Relaxed surfaces of WTi7C8 (Fm-3m)

Miller indices refer to the conventional cell with roughly a = 8.7 Å. A slab's termination, or an adsorbate's site, needn't be the most stable one. Unless it was free, the lattice is the bulk crystal's, which may come from another functional.

A (100) slab (16 C, 14 Ti and 2 W atoms), relaxed in RPBE with the first 16 atoms held:
32
Lattice="6.1628 0 0 0 6.1628 0 0 0 21.2876" pbc="T T F"
C 0 0 6.082
C 3.081 0 6.099
C 0 3.081 6.099
C 3.081 3.081 6.109
Ti 1.535 1.535 6.213
Ti 4.628 1.535 6.213
Ti 1.535 4.628 6.213
Ti 4.628 4.628 6.213
Ti 0 0 8.31
Ti 3.081 0 8.31
C 1.548 1.548 8.31
C 4.614 1.548 8.31
Ti 0 3.081 8.31
W 3.081 3.081 8.31
C 1.548 4.614 8.31
C 4.614 4.614 8.31
C 0 0 10.514
C 3.081 0 10.499
Ti 1.555 1.555 10.455
Ti 4.608 1.555 10.455
C 0 3.081 10.499
C 3.081 3.081 10.499
Ti 1.555 4.608 10.455
Ti 4.608 4.608 10.455
W 0 0 12.499
Ti 3.081 0 12.58
Ti 0 3.081 12.58
Ti 3.081 3.081 12.58
C 1.522 1.522 12.718
C 4.64 1.522 12.718
C 1.522 4.64 12.718
C 4.64 4.64 12.718

A (100) slab (16 C, 14 Ti and 2 W atoms), relaxed in RPBE with the first 16 atoms held:
32
Lattice="6.1628 0 0 0 6.1628 0 0 0 21.2876" pbc="T T F"
C 1.522 1.522 6.062
C 4.641 1.522 6.062
C 1.522 4.641 6.062
C 4.641 4.641 6.062
Ti 3.081 0 6.2
Ti 0 3.081 6.2
Ti 3.081 3.081 6.216
W 0 0 6.278
C 0 0 8.288
C 3.081 0 8.299
Ti 1.541 1.541 8.299
Ti 4.622 1.541 8.299
C 0 3.081 8.299
C 3.081 3.081 8.31
Ti 1.541 4.622 8.299
Ti 4.622 4.622 8.299
W 3.081 3.081 10.443
Ti 0 0 10.45
Ti 3.081 0 10.458
C 1.546 1.546 10.477
C 4.617 1.546 10.477
Ti 0 3.081 10.458
C 1.546 4.617 10.477
C 4.617 4.617 10.477
Ti 1.536 1.536 12.565
Ti 4.627 1.536 12.565
Ti 1.536 4.627 12.565
Ti 4.627 4.627 12.565
C 0 0 12.696
C 3.081 0 12.678
C 0 3.081 12.678
C 3.081 3.081 12.67

A (100) slab with H added as an adsorbate (16 C, 1 H, 14 Ti and 2 W atoms), relaxed in RPBE with the first 16 atoms held:
33
Lattice="6.1628 0 0 0 6.1628 0 0 0 21.2876" pbc="T T F"
C 1.522 1.522 6.062
C 4.641 1.522 6.062
C 1.522 4.641 6.062
C 4.641 4.641 6.062
Ti 3.081 0 6.2
Ti 0 3.081 6.2
Ti 3.081 3.081 6.216
W 0 0 6.278
C 0 0 8.288
C 3.081 0 8.299
Ti 1.541 1.541 8.299
Ti 4.622 1.541 8.299
C 0 3.081 8.299
C 3.081 3.081 8.31
Ti 1.541 4.622 8.299
Ti 4.622 4.622 8.299
Ti 0 0 10.449
Ti 3.081 0 10.428
W 3.081 3.081 10.439
C 1.543 1.547 10.482
C 4.62 1.547 10.482
Ti 0 3.081 10.455
C 1.543 4.616 10.482
C 4.62 4.616 10.482
Ti 1.564 1.509 12.548
Ti 4.599 1.509 12.548
Ti 1.564 4.654 12.548
Ti 4.599 4.654 12.548
C 0 0 12.694
C 3.081 0 12.679
C 0 3.081 12.738
C 3.081 3.081 12.677
H 0 3.082 13.863

A (100) slab with H added as an adsorbate (16 C, 1 H, 14 Ti and 2 W atoms), relaxed in RPBE with the first 16 atoms held:
33
Lattice="6.1628 0 0 0 6.1628 0 0 0 21.2876" pbc="T T F"
C 0 0 6.082
C 3.081 0 6.099
C 0 3.081 6.099
C 3.081 3.081 6.109
Ti 1.535 1.535 6.213
Ti 4.628 1.535 6.213
Ti 1.535 4.628 6.213
Ti 4.628 4.628 6.213
Ti 0 0 8.31
Ti 3.081 0 8.31
C 1.548 1.548 8.31
C 4.614 1.548 8.31
Ti 0 3.081 8.31
W 3.081 3.081 8.31
C 1.548 4.614 8.31
C 4.614 4.614 8.31
Ti 4.61 1.554 10.439
C 6.161 0.003 10.515
Ti 1.557 1.56 10.451
C 0.002 3.089 10.505
C 3.077 3.086 10.502
Ti 1.553 4.61 10.458
Ti 4.603 4.606 10.45
C 3.074 6.162 10.505
W 6.118 0.046 12.492
Ti 3.093 0.029 12.56
Ti 3.106 3.058 12.561
Ti 6.136 3.071 12.559
C 1.505 1.529 12.717
C 4.629 1.536 12.723
C 4.635 4.66 12.718
C 1.52 4.644 12.818
H 1.735 4.413 13.901
